Relaxed structures from a DFT study of one H2O molecule in amorphous Si2N2O

They can include metastable forms, forms that only their symmetry keeps from distorting, and reference structures, such as a clean host or a free molecule. Many lattices were held, and may come from another functional. Learned potentials proposed many of the starting structures, and made any amorphous part.

A cell of the film with one added H2O (2 H, 44 N, 23 O and 44 Si atoms), relaxed in r2SCAN+rVV10:
113
Lattice="11.2643 -0.0167 0.0338 -0.0167 10.9049 0.0564 0.0338 0.0564 10.6655" pbc="T T T"
Si 6.079 7.416 0.213
N 0.935 2.758 0.258
N 2.337 8.004 0.346
Si 0.922 8.967 0.383
Si 8.827 5.978 0.486
Si 0.408 1.107 0.589
O 1.634 5.374 0.604
N 7.13 6.242 0.878
N 3.472 3.341 0.997
N 6.489 10.689 1.028
N 1.272 10.533 1.13
Si 1.832 3.864 1.178
Si 6.559 4.703 1.25
Si 4.996 9.771 1.218
Si 1.821 6.79 1.402
O 5.387 8.197 1.482
O 5.666 2.269 1.632
N 0.324 7.721 1.66
O 10.618 1.096 1.837
N 9.679 5.68 1.932
Si 6.687 1.054 2.12
O 7.667 3.933 2.093
O 5.141 4.877 2.147
O 8.217 1.542 2.211
Si 4.49 3.145 2.313
N 4.003 10.577 2.295
Si 2.315 10.437 2.558
O 1.409 3.968 2.769
N 2.87 6.492 2.76
Si 10.479 6.958 2.797
Si 9.452 0.716 2.874
O 8.803 10.12 2.912
Si 8.834 4.597 2.984
Si 4.438 6.033 3.301
O 9.148 7.696 3.391
O 2.118 9.027 3.397
O 2.401 0.712 3.617
N 6.027 0.741 3.591
N 10.064 3.633 3.555
Si 4.177 0.712 3.744
N 4.165 2.56 3.815
Si 0.313 4.41 3.913
N 4.701 7.561 4.031
Si 2.966 7.782 3.969
Si 8.453 8.997 4.045
O 7.926 5.271 4.154
N 0.083 6.181 4.167
N 9.945 1.007 4.502
N 4.969 5.061 4.561
N 6.826 9.163 4.68
Si 10.158 2.634 4.941
Si 4.764 3.468 5.122
Si 6.627 5.137 5.119
Si 6.303 10.801 5.05
Si 5.766 7.985 5.338
N 4.527 10.861 5.344
N 0.394 3.438 5.382
N 9.346 9.395 5.384
N 2.385 7.284 5.498
N 6.422 3.511 5.689
Si 0.751 6.813 5.722
Si 9.224 0.129 5.862
N 7.539 0.653 6.025
N 6.745 6.66 5.963
N 9.047 2.815 6.167
O 3.678 3.282 6.302
Si 7.374 2.363 6.586
N 4.624 8.499 6.577
Si 3.749 10.064 6.622
O 0.937 5.561 6.753
N 0.127 8.06 6.778
O 2.094 9.926 6.766
Si 3.41 7.294 6.909
Si 9.87 8.821 6.857
Si 0.668 3.986 6.982
O 8.944 5.375 7.095
Si 7.77 6.507 7.35
O 5.843 1.822 7.384
N 3.903 5.757 7.409
N 10.086 10.526 7.382
Si 9.214 3.798 7.533
Si 3.328 4.09 7.664
N 8.657 7.962 7.799
Si 1.289 8.9 7.835
H 5.398 2.551 7.873
H 6.215 1.142 8.043
O 4.029 10.921 7.959
N 1.841 3.373 8.104
N 7.83 3.097 8.24
N 10.73 3.618 8.212
N 2.653 7.976 8.329
N 6.751 5.712 8.527
Si 5.022 5.672 8.731
N 4.444 3.998 8.919
O 6.428 0.101 9.037
Si 10.45 10.639 9.047
Si 0.557 2.769 9.211
Si 4.768 0.095 9.302
Si 7.355 4.276 9.338
N 0.41 9.379 9.333
Si 8.655 8.384 9.468
N 11.178 1.143 9.613
Si 3.54 8.15 9.806
N 4.751 6.896 9.929
N 9.022 10.069 9.874
O 4.478 1.539 9.962
O 8.739 4.736 10.148
N 7.079 8.567 10.055
Si 4.649 3.103 10.336
O 9.479 7.289 10.347
N 4.32 9.671 10.279
Si 7.329 10.258 10.258
N 6.209 3.882 10.543

A cell of the film with one added H2O (2 H, 44 N, 23 O and 44 Si atoms), relaxed in r2SCAN+rVV10:
113
Lattice="11.2643 -0.0167 0.0338 -0.0167 10.9049 0.0564 0.0338 0.0564 10.6655" pbc="T T T"
H 8.784 1.638 0.146
Si 6.03 7.5 0.137
N 0.856 2.763 0.205
N 2.311 8.036 0.286
Si 0.871 8.964 0.308
Si 8.732 5.955 0.404
Si 0.343 1.102 0.53
O 1.6 5.376 0.529
N 7.041 6.263 0.791
N 3.4 3.309 0.952
N 6.427 10.706 0.985
Si 1.775 3.866 1.117
Si 4.931 9.829 1.087
N 1.174 10.53 1.078
Si 6.468 4.723 1.164
Si 1.788 6.796 1.321
O 5.266 8.242 1.388
O 5.636 2.311 1.601
N 0.269 7.705 1.573
O 10.481 1.106 1.728
N 9.588 5.673 1.865
O 7.622 3.951 1.952
Si 6.613 1.062 2.067
O 5.075 4.87 2.102
N 3.918 10.615 2.18
O 8.135 1.566 2.289
Si 4.422 3.131 2.259
Si 2.246 10.429 2.476
O 1.338 3.977 2.704
N 2.811 6.472 2.698
Si 10.413 6.95 2.713
Si 9.387 0.705 2.848
Si 8.756 4.571 2.912
O 8.763 10.105 2.86
Si 4.369 5.994 3.258
O 9.084 7.678 3.348
O 2.076 9.009 3.303
N 5.938 0.747 3.53
N 10.004 3.621 3.484
O 2.307 0.685 3.553
Si 4.088 0.698 3.65
N 4.059 2.539 3.754
Si 0.247 4.42 3.846
Si 2.911 7.768 3.894
N 4.645 7.519 3.977
Si 8.383 8.985 3.987
O 7.814 5.116 4.128
N 0.011 6.183 4.097
N 9.875 0.999 4.478
N 4.886 4.997 4.522
N 6.753 9.16 4.618
Si 10.115 2.634 4.875
Si 6.197 10.792 4.971
Si 4.638 3.407 5.088
Si 6.519 5.073 5.108
N 4.436 10.832 5.233
N 0.33 3.448 5.322
Si 5.701 7.97 5.275
N 9.246 9.392 5.345
N 2.311 7.295 5.426
N 6.272 3.417 5.728
Si 0.678 6.828 5.654
Si 9.139 0.115 5.832
N 6.685 6.634 5.88
N 7.414 0.67 5.995
N 8.997 2.841 6.103
O 3.582 3.226 6.284
Si 7.39 2.353 6.465
N 4.565 8.501 6.51
Si 3.713 10.084 6.561
O 0.824 5.577 6.695
N 0.066 8.089 6.705
Si 3.347 7.298 6.833
Si 9.79 8.815 6.815
O 2.068 9.965 6.755
Si 0.58 3.999 6.929
O 8.839 5.356 7.066
N 3.84 5.754 7.294
Si 7.681 6.518 7.293
N 10.009 10.53 7.333
Si 9.13 3.8 7.498
Si 3.254 4.09 7.619
O 4.147 0.156 7.716
N 8.575 7.954 7.748
Si 1.249 8.903 7.77
N 1.747 3.385 8.041
N 7.697 3.042 8.163
N 10.639 3.603 8.166
N 2.599 7.971 8.257
N 6.634 5.702 8.428
Si 4.901 5.719 8.674
O 6.476 0.135 8.899
N 4.247 4.119 8.954
Si 10.428 10.611 8.991
Si 4.863 0.169 9.132
Si 0.499 2.768 9.154
Si 7.206 4.292 9.245
N 0.404 9.385 9.258
H 8.016 1.944 9.405
Si 8.58 8.388 9.438
N 11.122 1.142 9.55
Si 3.505 8.227 9.722
O 4.482 1.576 9.848
N 4.711 6.978 9.829
N 9.066 10.002 9.842
O 8.62 4.709 10.04
N 7.047 8.672 10.045
N 4.275 9.762 10.124
O 9.408 7.234 10.249
Si 7.392 10.467 10.203
O 8.056 1.427 10.272
Si 4.557 3.121 10.257
N 6.105 3.9 10.467

A cell of the film with one added H2O (2 H, 44 N, 23 O and 44 Si atoms), relaxed in r2SCAN+rVV10:
113
Lattice="10.8818 0.0427 0.0285 0.0427 10.5321 -0.1121 0.0285 -0.1121 10.9284" pbc="T T T"
Si 2.802 0.103 0.112
O 4.892 2.602 0.159
Si 0.706 2.412 0.306
N 9.264 5.31 0.271
H 4.621 3.469 0.543
Si 7.169 0.082 0.646
Si 8.885 3.584 0.553
Si 2.275 5.045 0.644
Si 5.227 6.108 0.739
N 3.923 5.056 1.349
N 6.868 6.48 1.307
N 4.704 7.664 1.346
O 7.205 1.411 1.545
Si 8.569 6.315 1.535
N 9.368 7.919 1.513
O 6.76 9.414 1.473
N 3.494 10.49 1.54
N 1.881 7.971 1.595
Si 3.44 8.719 1.821
N 0.87 2.488 1.924
O 1.292 5.415 1.886
Si 6.273 7.958 1.963
N 8.964 3.044 2.268
Si 1.443 6.792 2.739
Si 7.73 2.019 2.951
Si 10.567 2.897 3.005
O 0.083 9.726 2.981
Si 3.793 5.25 3.12
O 8.79 5.777 3.095
Si 10.037 8.442 3.065
Si 3.392 0.242 3.377
N 3.7 9.108 3.496
N 6.593 7.993 3.622
N 5.354 5.419 3.749
N 2.843 6.585 3.678
N 0.048 7.074 3.687
N 2.936 3.988 3.829
O 1.952 0.701 3.908
N 7.261 0.508 3.954
O 10.338 1.639 4.103
N 6.728 2.891 4.059
N 10.883 4.271 4.081
Si 0.428 0.306 4.237
Si 9.978 5.725 4.243
O 8.95 8.861 4.189
N 4.376 1.338 4.311
Si 7.425 9.375 4.252
Si 3.43 7.878 4.606
Si 6.064 1.447 4.75
Si 6.042 6.733 4.69
Si 6.065 4.271 4.816
Si 3.552 2.789 4.876
Si 1.507 4.24 4.873
N 6.919 5.547 5.614
N 4.786 7.422 5.572
N 2.053 2.846 5.71
O 6.82 9.321 5.745
N 0.441 10.305 5.794
N 4.868 3.476 5.857
O 1.293 5.48 5.983
N 9.552 5.853 6.003
N 2.648 8.443 5.999
O 9.144 1.259 6.527
O 8.011 3.498 6.539
N 6.32 1.319 6.623
Si 8.147 5.13 6.723
Si 1.27 9.066 6.687
Si 0.096 6.155 6.907
Si 4.088 8.184 6.904
Si 10.588 0.843 7.133
O 0.33 7.77 7.066
Si 6.362 10.104 7.057
Si 7.924 2.056 7.215
Si 5.058 2.56 7.292
Si 2.081 2.704 7.367
N 4.726 9.725 7.421
N 3.541 1.764 7.6
O 0.638 2.024 7.704
O 6.549 7.175 7.888
O 2.22 4.155 8.1
N 1.935 9.89 8.107
N 7.599 9.655 8.158
Si 3.448 0.169 8.276
O 3.952 7.26 8.256
N 8.05 5.135 8.505
N 10.222 0.004 8.584
N 5.855 3.174 8.65
N 10.796 5.549 8.594
N 7.969 1.688 8.858
Si 7.407 8.164 8.922
Si 5.342 7.041 9.04
Si 8.634 0.146 9.149
Si 1.372 4.879 9.303
Si 6.71 4.5 9.432
Si 0.732 10.1 9.391
Si 9.298 5.814 9.517
N 8.783 7.483 9.692
O 3.8 0.518 9.839
Si 6.586 2.138 9.925
O 6.05 8.259 9.909
N 5.486 5.629 9.971
N 2.05 6.157 10.311
N 0.311 8.637 10.278
O 6.289 0.578 10.369
O 2.874 8.893 10.498
N 1.311 0.722 10.632
H 4.179 2.101 10.584
N 1.593 3.713 10.586
O 10.048 2.579 10.695
N 7.329 3.484 10.734
N 8.703 10.041 10.67
Si 1.694 7.77 10.82
Si 9.566 8.532 10.857

A cell of the film with one added H2O (2 H, 44 N, 23 O and 44 Si atoms), relaxed in r2SCAN+rVV10:
113
Lattice="10.8818 0.0427 0.0285 0.0427 10.5321 -0.1121 0.0285 -0.1121 10.9284" pbc="T T T"
Si 2.86 0.157 0.087
Si 0.679 2.412 0.312
N 9.241 5.302 0.275
Si 8.919 3.601 0.61
Si 7.391 0.026 0.683
Si 2.264 5.037 0.678
Si 5.171 6.098 0.758
H 6.44 3.103 0.997
N 6.839 6.447 1.297
N 4.683 7.674 1.337
N 3.896 5.061 1.403
O 6.78 9.376 1.411
Si 8.549 6.319 1.542
N 9.381 7.905 1.461
N 3.468 0.009 1.646
N 1.881 7.999 1.596
O 8.062 1.075 1.654
Si 3.436 8.765 1.807
N 0.748 2.519 1.931
O 6.103 2.643 1.886
O 1.273 5.445 1.908
Si 6.259 7.945 1.931
N 8.845 3.245 2.323
H 5.552 3.293 2.354
Si 1.431 6.83 2.749
Si 7.565 2.089 2.868
O 0.093 9.746 2.931
Si 10.453 2.945 3.023
Si 10.018 8.483 3.015
O 8.752 5.879 3.133
Si 3.76 5.272 3.16
Si 3.378 0.296 3.369
N 3.693 9.159 3.49
N 6.559 7.969 3.593
N 2.838 6.626 3.685
N 10.91 7.171 3.722
N 7.012 0.499 3.848
O 1.926 0.765 3.85
N 5.339 5.367 3.786
N 2.893 4.023 3.88
O 10.288 1.654 4.096
N 10.826 4.307 4.108
O 8.889 8.974 4.06
Si 0.411 0.338 4.179
Si 7.338 9.406 4.169
N 4.322 1.408 4.34
N 6.799 2.886 4.281
Si 9.951 5.784 4.265
Si 3.441 7.918 4.593
Si 6.042 6.717 4.686
Si 6.003 1.457 4.786
Si 3.503 2.83 4.935
Si 1.449 4.251 4.899
Si 6.043 4.261 4.916
N 4.793 7.431 5.557
N 1.993 2.855 5.736
N 6.902 5.549 5.663
O 6.849 9.315 5.708
N 0.481 10.305 5.74
N 4.817 3.502 5.951
O 1.266 5.494 6.006
N 9.526 5.897 6.04
N 2.651 8.434 5.994
O 9.147 1.171 6.44
N 6.307 1.302 6.647
O 8.091 3.493 6.587
Si 1.281 9.071 6.673
Si 8.141 5.13 6.755
Si 0.082 6.175 6.935
Si 4.081 8.163 6.897
Si 6.351 10.066 7.017
Si 10.608 0.82 7.07
Si 7.958 2.006 7.11
O 0.338 7.784 7.081
Si 5.024 2.526 7.34
Si 2.046 2.692 7.389
N 4.729 9.703 7.4
N 3.508 1.742 7.599
O 0.594 2.014 7.704
O 6.539 7.132 7.902
O 2.204 4.134 8.13
N 7.563 9.617 8.134
N 1.968 9.879 8.099
Si 3.473 0.153 8.287
O 3.943 7.243 8.251
N 10.317 10.461 8.387
N 8.004 5.072 8.548
N 10.782 5.533 8.609
N 5.835 3.074 8.745
N 8.089 1.614 8.758
Si 7.397 8.131 8.929
Si 8.696 0.034 9.041
Si 5.325 7.017 9.044
Si 1.366 4.877 9.329
Si 0.77 10.089 9.37
Si 6.644 4.47 9.467
Si 9.277 5.764 9.518
N 8.79 7.426 9.644
O 3.9 0.497 9.828
Si 6.827 2.064 9.778
O 6.039 8.235 9.909
N 5.437 5.601 9.984
N 0.353 8.611 10.234
N 2.069 6.152 10.328
O 2.903 8.918 10.522
N 8.743 9.918 10.518
N 1.338 0.741 10.602
O 6.399 0.764 10.637
N 1.554 3.724 10.617
O 10.013 2.572 10.694
N 7.305 3.413 10.76
Si 1.732 7.774 10.82
Si 9.616 8.456 10.786

A cell of the film with one added H2O (2 H, 44 N, 23 O and 44 Si atoms), relaxed in r2SCAN+rVV10:
113
Lattice="10.8818 0.0427 0.0285 0.0427 10.5321 -0.1121 0.0285 -0.1121 10.9284" pbc="T T T"
Si 2.836 0.151 0.113
Si 0.703 2.415 0.306
N 9.225 5.293 0.278
Si 7.19 0.092 0.64
Si 8.876 3.569 0.576
Si 2.274 5.037 0.655
Si 5.2 6.103 0.759
N 6.853 6.477 1.329
N 3.885 5.087 1.375
N 4.691 7.668 1.357
O 6.753 9.41 1.432
Si 8.548 6.312 1.544
N 9.365 7.912 1.506
O 7.262 1.389 1.569
N 1.87 7.97 1.608
N 3.508 10.507 1.55
Si 3.43 8.729 1.805
N 0.877 2.499 1.924
O 1.264 5.416 1.882
Si 6.257 7.965 1.954
N 8.973 3.058 2.287
Si 1.43 6.785 2.742
Si 7.762 2.009 2.97
Si 10.579 2.91 3.007
O 0.084 9.725 2.98
Si 3.772 5.249 3.118
O 8.779 5.779 3.106
Si 10.037 8.44 3.056
Si 3.395 0.232 3.38
N 3.693 9.096 3.494
N 6.564 8.014 3.622
N 2.813 6.57 3.707
N 10.919 7.118 3.723
N 2.931 3.985 3.847
N 5.331 5.427 3.76
O 1.958 0.715 3.903
N 7.263 0.508 3.969
N 6.742 2.89 4.043
O 10.345 1.64 4.09
N 10.881 4.278 4.098
Si 0.437 0.308 4.228
O 8.945 8.859 4.173
N 4.377 1.325 4.311
Si 9.966 5.731 4.254
Si 7.425 9.376 4.253
Si 3.409 7.871 4.608
Si 6.059 1.46 4.743
Si 6.033 6.745 4.684
Si 6.073 4.266 4.788
Si 3.546 2.771 4.875
Si 1.505 4.249 4.887
N 6.912 5.544 5.597
N 4.759 7.391 5.613
N 2.056 2.86 5.733
N 4.899 3.419 5.827
O 6.848 9.299 5.756
N 0.468 10.317 5.787
O 1.285 5.482 6.011
N 9.534 5.864 6.02
N 2.643 8.479 5.983
O 9.207 1.262 6.463
O 8.017 3.505 6.531
N 6.364 1.318 6.614
Si 8.12 5.142 6.741
H 4.703 5.771 6.74
Si 1.275 9.081 6.697
Si 0.079 6.167 6.921
Si 4.067 8.282 6.911
Si 10.631 0.852 7.125
Si 7.981 2.038 7.136
O 0.342 7.777 7.076
Si 6.382 10.105 7.05
Si 5.084 2.532 7.293
Si 2.094 2.719 7.387
N 4.736 9.808 7.365
N 3.548 1.787 7.605
O 4.771 5.378 7.64
O 0.649 2.046 7.732
O 6.552 7.167 7.825
H 3.869 5.051 7.871
O 2.247 4.195 8.12
N 1.961 9.908 8.11
N 7.569 9.64 8.192
Si 3.471 0.202 8.303
O 3.874 7.508 8.331
N 10.262 -0.034 8.55
N 7.997 5.101 8.528
N 10.763 5.544 8.6
N 5.85 3.08 8.712
N 8.1 1.652 8.775
Si 5.276 6.891 8.907
Si 7.338 8.125 8.932
Si 8.682 0.08 9.112
Si 1.335 4.898 9.328
Si 0.762 10.095 9.396
Si 6.644 4.462 9.477
Si 9.25 5.798 9.525
N 8.755 7.472 9.686
Si 6.793 2.088 9.782
O 3.849 0.522 9.85
O 5.98 8.14 9.862
N 5.455 5.59 10.022
N 2.045 6.164 10.314
N 0.308 8.634 10.275
O 6.292 0.677 10.407
O 2.861 8.922 10.545
N 1.325 0.737 10.625
N 1.553 3.728 10.585
N 8.712 10.04 10.65
O 10.031 2.563 10.712
N 7.307 3.412 10.745
Si 1.694 7.779 10.832
Si 9.56 8.514 10.843

A cell of the film with one added H2O (2 H, 44 N, 23 O and 44 Si atoms), relaxed in r2SCAN+rVV10:
113
Lattice="10.8818 0.0427 0.0285 0.0427 10.5321 -0.1121 0.0285 -0.1121 10.9284" pbc="T T T"
Si 1.46 7.953 0.032
Si 2.777 0.313 0.14
Si 0.653 2.484 0.28
N 9.191 5.315 0.277
Si 7.113 0.144 0.593
Si 8.834 3.591 0.57
Si 2.238 5.091 0.656
Si 5.182 6.114 0.695
N 3.858 5.128 1.334
N 6.8 6.508 1.285
N 4.629 7.75 1.265
O 6.675 9.476 1.393
O 7.156 1.44 1.534
Si 8.5 6.336 1.537
N 9.32 7.938 1.513
N 3.452 0.14 1.662
N 1.763 7.974 1.692
Si 3.312 8.842 1.727
N 0.824 2.506 1.897
O 1.228 5.422 1.886
Si 6.213 8.017 1.883
N 8.928 3.046 2.271
Si 1.392 6.759 2.795
Si 7.691 2.023 2.943
Si 10.536 2.895 3
O 0.087 9.719 2.981
Si 3.765 5.25 3.101
O 8.74 5.773 3.087
Si 10.023 8.445 3.069
Si 3.364 0.312 3.371
N 3.601 9.169 3.41
N 6.647 8.005 3.511
N 5.343 5.39 3.695
N 2.817 6.575 3.68
N 10.872 7.101 3.742
N 2.914 3.987 3.832
N 7.238 0.511 3.924
O 1.924 0.778 3.896
O 10.319 1.625 4.083
N 6.703 2.885 4.066
N 10.85 4.263 4.088
Si 0.426 0.306 4.228
Si 9.922 5.71 4.248
O 8.957 8.897 4.196
Si 7.423 9.38 4.206
N 4.357 1.347 4.342
Si 3.41 7.928 4.505
Si 6.066 6.732 4.564
Si 6.044 1.436 4.741
Si 6.034 4.271 4.809
Si 3.54 2.804 4.893
Si 1.481 4.231 4.884
N 4.842 7.554 5.324
N 6.896 5.559 5.566
N 2.05 2.856 5.735
O 6.822 9.312 5.693
N 0.487 10.285 5.783
N 4.856 3.477 5.877
O 1.258 5.464 5.99
N 9.51 5.85 6.007
N 2.664 8.4 5.962
O 9.189 1.255 6.436
O 7.964 3.502 6.511
N 6.319 1.288 6.608
Si 8.092 5.145 6.72
Si 1.302 9.026 6.683
Si 4.155 8.047 6.756
Si 0.062 6.148 6.897
Si 6.36 10.047 7.025
Si 10.613 0.828 7.093
Si 7.953 2.027 7.101
O 0.329 7.754 7.062
Si 5.044 2.522 7.292
Si 2.093 2.679 7.389
N 4.739 9.594 7.421
N 3.542 1.695 7.596
O 0.644 2 7.702
O 4.243 6.738 7.701
O 6.67 7.171 7.805
O 2.213 4.133 8.131
N 7.636 9.656 8.096
N 1.954 9.811 8.139
Si 3.477 0.077 8.282
N 10.243 -0.018 8.537
N 8.026 5.092 8.509
N 10.762 5.532 8.578
N 8.079 1.683 8.748
N 5.827 3.125 8.674
Si 7.49 8.138 8.847
Si 5.361 7.013 8.916
Si 8.665 0.119 9.086
Si 1.331 4.901 9.285
Si 6.666 4.487 9.446
Si 0.738 10.143 9.38
Si 9.268 5.796 9.513
Si 6.766 2.125 9.74
N 8.843 7.479 9.657
O 4.003 7.735 9.661
O 3.834 0.399 9.838
H 3.222 7.079 9.751
N 5.499 5.622 9.941
O 6.222 8.203 9.854
O 6.24 0.717 10.338
N 1.974 6.259 10.313
N 0.223 8.748 10.326
N 1.304 0.854 10.543
H 4.272 8.08 10.545
N 1.517 3.801 10.594
N 8.644 10.078 10.626
O 9.993 2.615 10.679
N 7.281 3.43 10.723
O 2.644 9.057 10.835
Si 9.488 8.563 10.859

A cell of the film with one added H2O (2 H, 44 N, 23 O and 44 Si atoms), relaxed in r2SCAN+rVV10:
113
Lattice="10.8818 0.0427 0.0285 0.0427 10.5321 -0.1121 0.0285 -0.1121 10.9284" pbc="T T T"
Si 1.613 7.912 -0.026
Si 9.55 8.666 -0.027
Si 2.832 0.198 0.09
Si 0.703 2.437 0.341
N 9.233 5.289 0.318
Si 8.879 3.562 0.621
Si 7.187 0.11 0.674
Si 2.29 5.054 0.69
Si 5.229 6.112 0.744
N 6.866 6.488 1.335
N 4.712 7.695 1.317
N 3.914 5.104 1.373
O 6.755 9.413 1.436
N 9.376 7.93 1.547
N 3.466 0.016 1.626
O 7.265 1.396 1.613
Si 8.559 6.324 1.575
N 1.882 8.028 1.643
Si 3.466 8.767 1.805
O 1.284 5.459 1.909
N 0.873 2.516 1.957
Si 6.271 7.97 1.97
N 8.966 3.069 2.329
Si 1.455 6.824 2.777
Si 7.755 2.019 3.021
Si 10.577 2.934 3.043
O 0.061 9.753 2.976
Si 3.805 5.287 3.133
O 8.787 5.798 3.135
Si 10.037 8.457 3.103
Si 3.394 0.298 3.353
N 3.748 9.178 3.457
N 6.616 8.002 3.62
N 2.871 6.637 3.678
N 0.052 7.095 3.724
N 5.369 5.418 3.762
O 1.947 0.727 3.883
N 2.939 4.042 3.871
N 7.248 0.503 3.998
O 10.335 1.664 4.117
N 6.74 2.889 4.109
N 10.891 4.303 4.117
Si 0.428 0.33 4.226
O 8.958 8.877 4.231
N 4.364 1.385 4.31
Si 9.973 5.748 4.284
Si 7.426 9.371 4.288
Si 3.458 7.962 4.569
Si 6.035 6.748 4.699
Si 6.042 1.448 4.771
Si 6.07 4.282 4.847
Si 3.554 2.831 4.906
Si 1.513 4.286 4.913
N 4.792 7.512 5.507
N 6.906 5.561 5.644
N 2.053 2.882 5.735
O 6.833 9.295 5.782
N 0.448 10.335 5.771
N 4.88 3.485 5.899
N 2.62 8.462 5.935
O 1.29 5.519 6.031
N 9.536 5.845 6.046
O 9.161 1.256 6.473
O 7.947 3.5 6.564
N 6.292 1.284 6.653
Si 1.259 9.085 6.659
Si 8.119 5.144 6.775
Si 0.074 6.199 6.934
Si 3.987 8.01 6.937
O 0.25 7.826 7.018
Si 10.605 0.863 7.112
Si 7.931 2.022 7.149
Si 6.303 10.039 7.084
Si 5.056 2.548 7.325
Si 2.073 2.717 7.389
N 4.677 9.596 7.479
N 3.539 1.762 7.58
O 0.604 2.073 7.698
O 4.473 6.665 7.84
O 6.925 7.11 7.846
N 1.89 10.026 8.064
O 2.209 4.158 8.153
N 7.583 9.69 8.186
Si 3.451 0.174 8.257
O 2.612 7.754 8.339
N 10.232 0.004 8.559
N 8.086 5.024 8.58
N 10.797 5.588 8.63
N 5.834 3.096 8.743
H 2.828 6.873 8.706
N 8.068 1.681 8.798
Si 5.637 6.836 8.887
Si 7.516 8.188 8.933
Si 8.67 0.131 9.13
H 2.829 8.377 9.092
Si 1.341 4.879 9.349
Si 0.738 10.159 9.385
Si 6.74 4.41 9.519
Si 9.298 5.794 9.568
O 3.838 0.513 9.811
Si 6.76 2.075 9.813
N 8.832 7.482 9.752
O 6.059 8.165 9.771
N 5.592 5.573 10.008
N 0.312 8.701 10.315
O 6.266 0.673 10.448
N 2.047 6.183 10.356
O 2.843 8.93 10.514
N 1.324 0.776 10.627
N 1.554 3.749 10.635
O 10.034 2.567 10.744
N 8.698 10.056 10.662
N 7.315 3.37 10.797

A cell of the film with one added H2O (2 H, 44 N, 23 O and 44 Si atoms), relaxed in r2SCAN+rVV10:
113
Lattice="10.9159 -0.0544 0.1311 -0.0544 10.9652 0.2415 0.1311 0.2415 10.8042" pbc="T T T"
O 2.266 2.846 0.112
N 1.857 0.174 0.297
N 1.968 6.488 0.44
O 4.127 9.865 0.513
Si 0.445 7.111 0.772
N 9.021 4.038 0.931
Si 3.51 6.008 0.893
O 7.08 1.92 0.962
O 7.655 10.502 0.962
Si 6.312 3.33 1.075
Si 10.09 2.683 1.218
N 0.633 8.797 1.196
N 4.663 2.965 1.291
N 4.443 7.408 1.311
Si 3.127 10.661 1.485
O 7.623 6.365 1.671
Si 8.702 7.574 1.664
Si 7.816 0.763 1.763
N 10.139 6.495 1.874
O 0.378 3.23 2.034
N 9.396 1.369 2.136
O 3.481 5.115 2.184
Si 8.3 4.979 2.284
N 3.828 0.684 2.457
N 6.818 4.136 2.552
Si 4.021 2.361 2.779
Si 3.948 7.984 2.837
Si 0.963 9.086 2.862
N 2.721 9.402 2.855
N 8.359 8.572 3.064
N 7.072 0.143 3.156
N 5.146 9.075 3.4
N 2.755 3.183 3.549
Si 1.077 3.311 3.511
Si 10.738 6.046 3.496
Si 10.178 0.809 3.577
Si 6.847 9.396 3.586
Si 3.03 5.09 3.748
N 10.755 10.153 3.728
N 1.126 5.063 3.805
N 9.157 5.312 3.829
O 3.208 6.911 3.803
N 0.201 7.779 3.777
Si 4.034 10.395 3.843
O 5.291 2.463 3.855
Si 5.958 3.981 4.044
Si 9.753 8.765 4.128
N 0.213 2.039 4.37
N 4.632 4.904 4.652
Si 7.455 0.288 4.854
N 9.081 0.664 4.904
O 7.237 6.823 5.124
H 3.114 7.859 5.233
N 7.146 4.108 5.306
Si 8.19 5.481 5.264
N 7.042 9.565 5.292
N 4.158 11.017 5.392
O 9.274 8.273 5.68
O 2.83 8.686 5.698
N 6.693 1.415 5.876
Si 10.132 1.569 5.909
Si 4.95 1.384 6.04
H 1.915 8.531 5.984
Si 7.334 8.135 6.103
O 2.718 5.2 6.158
Si 4.252 4.537 6.297
Si 7.522 2.838 6.396
N 4.149 2.842 6.569
N 9.269 2.902 6.575
O 0.661 7.033 6.588
N 9.218 5.738 6.679
Si 9.983 7.324 6.886
Si 3.751 10.228 6.925
N 10.671 0.434 7.097
Si 1.57 5.766 7.142
O 4.762 9.052 7.338
O 2.153 10.346 7.304
O 0.527 4.543 7.421
N 4.478 0.606 7.545
Si 9.821 4.274 7.479
N 7.119 7.859 7.665
N 4.999 5.129 7.8
Si 1.23 0.382 7.872
O 6.927 3.185 7.855
Si 3.741 2.013 8.103
N 9.761 8.456 8.161
N 2.49 6.412 8.413
Si 9.901 10.205 8.447
Si 5.84 8.501 8.456
N 2.058 1.716 8.59
Si 5.872 3.912 8.826
Si 4.137 6.099 8.918
O 9.324 3.992 8.992
O 8.492 10.629 9.128
N 4.581 2.856 9.325
N 4.73 7.595 9.438
N 0.291 10.551 9.396
Si 1.833 7.372 9.626
O 8.601 6.267 9.693
Si 9.49 7.61 9.657
O 2.292 8.953 9.767
N 0.162 7.279 9.914
N 6.287 9.356 9.944
Si 8.478 4.717 10.172
Si 1.535 1.895 10.262
N 6.8 4.291 10.281
N 4.103 5.247 10.407
Si 7.807 9.882 10.419
Si 1.257 9.94 10.63
O 10.903 2.286 10.664
Si 3.909 3.586 10.712
Si 4.933 8.689 10.778
N 8.859 8.587 10.922
